Relaxed crystal structures

WSI4 (I4), relaxed in r2SCAN+rVV10:
{"group": "I4", "cell": {"a": 8.827, "c": 5.621}, "sites": [["W", "2a", 0, 0, 0], ["S", "2a", 0, 0, 0.3714], ["I", "8c", 0.0864, 0.7181, 0.8909]]}

WMoS4 (Cm), relaxed in r2SCAN+rVV10:
{"group": "Cm", "cell": {"a": 12.782, "b": 3.236, "c": 5.716, "beta": 112.61}, "sites": [["W", "2a", 0.005, 0, 0.203], ["Mo", "2a", 0.493, 0, 0.7985], ["S", "2a", 0.6436, 0, 0.2132], ["S", "2a", 0.1082, 0, 0.6766], ["S", "2a", 0.8548, 0, 0.7915], ["S", "2a", 0.39, 0, 0.3218]]}

HfWAs4 (Cm), relaxed in r2SCAN+rVV10:
{"group": "Cm", "cell": {"a": 9.349, "b": 3.396, "c": 7.867, "beta": 119.29}, "sites": [["W", "2a", 0.157, 0, 0.196], ["Hf", "2a", 0.8428, 0, 0.8021], ["As", "2a", 0.4087, 0, 0.1112], ["As", "2a", 0.6038, 0, 0.9096], ["As", "2a", 0.1317, 0, 0.5116], ["As", "2a", 0.8526, 0, 0.4585]]}

WPtIn4 (F222), relaxed in r2SCAN+rVV10:
{"group": "F222", "cell": {"a": 9.011, "b": 5.339, "c": 9.591}, "sites": [["W", "4a", 0, 0, 0], ["Pt", "4c", 0.25, 0.25, 0.25], ["In", "8e", 0.3277, 0, 0], ["In", "8j", 0.5703, 0.25, 0.25]]}
